Relaxed structures: Al0.75Ga0.25P/In0.0625Ga0.9375As on GaAs(001)

Each layer is strained to the substrate's lattice, and an alloy is one quasirandom cell.

A superlattice of the two layers (Al19As24Ga27In2P24), relaxed in r2SCAN:
96
Lattice="7.9917 0 0 0 7.9917 0 0 0 32.8934" pbc="T T T"
Al 0 0 0.645
Al 3.996 0 0.661
Al 0 3.996 0.655
Ga 3.996 3.996 0.687
P 1.995 -0.001 1.97
P 5.996 0 1.969
P 1.99 3.996 1.988
P 6.001 3.996 1.987
Al 1.995 1.996 3.29
Al 5.997 1.996 3.29
Al 1.995 5.996 3.291
Al 5.996 5.996 3.29
P 0 1.997 4.603
P 3.996 1.997 4.592
P 3.997 5.995 4.593
P 7.99 5.995 4.605
Al 0.001 0.002 5.914
Ga 3.997 0.001 5.915
Al 0.001 3.994 5.914
Ga 3.997 3.994 5.915
P 1.997 0 7.23
P 5.995 -0.001 7.226
P 1.997 3.996 7.233
P 5.995 3.996 7.23
Al 1.998 1.997 8.539
Ga 5.993 1.996 8.54
Al 1.998 5.996 8.54
Al 5.993 5.995 8.542
P 3.996 1.988 9.846
P 3.995 6.004 9.843
P 0.001 1.995 9.862
P 0 5.997 9.859
Ga 3.997 3.995 11.135
Al 3.998 0 11.177
Al 7.99 0 11.182
Al 7.99 3.996 11.17
P 2.001 0.001 12.5
P 5.991 0 12.502
P 2.019 3.995 12.461
P 5.972 3.996 12.463
Al 2.018 2.018 13.791
Al 5.973 2.018 13.792
Al 2.018 5.974 13.79
Al 5.973 5.974 13.792
P 0 2.1 15.045
P 0 5.892 15.044
P 3.996 2 15.139
P 3.995 5.992 15.138
In 0 0 16.458
Ga 3.996 0 16.471
Ga 0 3.996 16.459
Ga 3.996 3.996 16.471
As 1.995 3.996 17.892
As 5.996 3.996 17.891
As 2.086 0 17.972
As 5.906 0 17.972
Ga 2.012 2.014 19.337
Ga 5.979 2.014 19.337
Ga 2.012 5.978 19.337
Ga 5.979 5.978 19.337
As 0 1.999 20.739
As 0 5.993 20.739
As 3.996 2.011 20.761
As 3.996 5.981 20.761
Ga 0 0 22.161
Ga 3.996 0 22.163
Ga 0 3.996 22.16
Ga 3.996 3.996 22.161
As 1.998 0 23.584
As 5.993 0 23.584
As 2.011 3.996 23.562
As 5.981 3.996 23.562
Ga 2.014 2.012 24.985
Ga 5.977 2.012 24.985
Ga 2.014 5.98 24.985
Ga 5.977 5.98 24.986
As 3.996 1.996 26.435
As 0 2.085 26.352
As 0 5.906 26.352
As 3.996 5.996 26.435
In 0 0 27.866
Ga 3.996 0 27.866
Ga 0 3.996 27.852
Ga 3.996 3.996 27.855
As 1.998 3.996 29.277
As 5.993 3.996 29.277
As 2.091 0 29.372
As 5.9 0 29.372
Ga 2.015 2.021 30.732
Ga 5.977 2.021 30.732
Ga 2.015 5.971 30.732
Ga 5.977 5.971 30.732
As 0 2.003 32.129
As 0 5.989 32.129
As 3.996 2.017 32.163
As 3.996 5.975 32.163
